Relaxed crystal structures

CsPdO2 (Cmcm), relaxed in r2SCAN:
{"group": "Cmcm", "cell": {"a": 5.215, "b": 12.507, "c": 5.905}, "sites": [["Cs", "4c", 0, 0.3112, 0.25], ["Pd", "4c", 0, 0.0023, 0.25], ["O", "8f", 0, 0.1038, -0.0046]]}

CsRhO2 (C2/m), relaxed in r2SCAN:
{"group": "C2/m", "cell": {"a": 12.425, "b": 5.513, "c": 5.465, "beta": 90.83}, "sites": [["Cs", "4i", 0.178, 0, 0.2734], ["Rh", "4i", 0.4977, 0, 0.223], ["O", "4i", 0.3795, 0, 0.9897], ["O", "4i", 0.4011, 0, 0.4987]]}

CsPtO2 (C2/m), relaxed in r2SCAN:
{"group": "C2/m", "cell": {"a": 12.27, "b": 5.338, "c": 6.066, "beta": 91.06}, "sites": [["Cs", "4i", 0.1879, 0, 0.2438], ["Pt", "4i", 0.4976, 0, 0.25], ["O", "4i", 0.3973, 0, 0.9956], ["O", "4i", 0.3978, 0, 0.505]]}
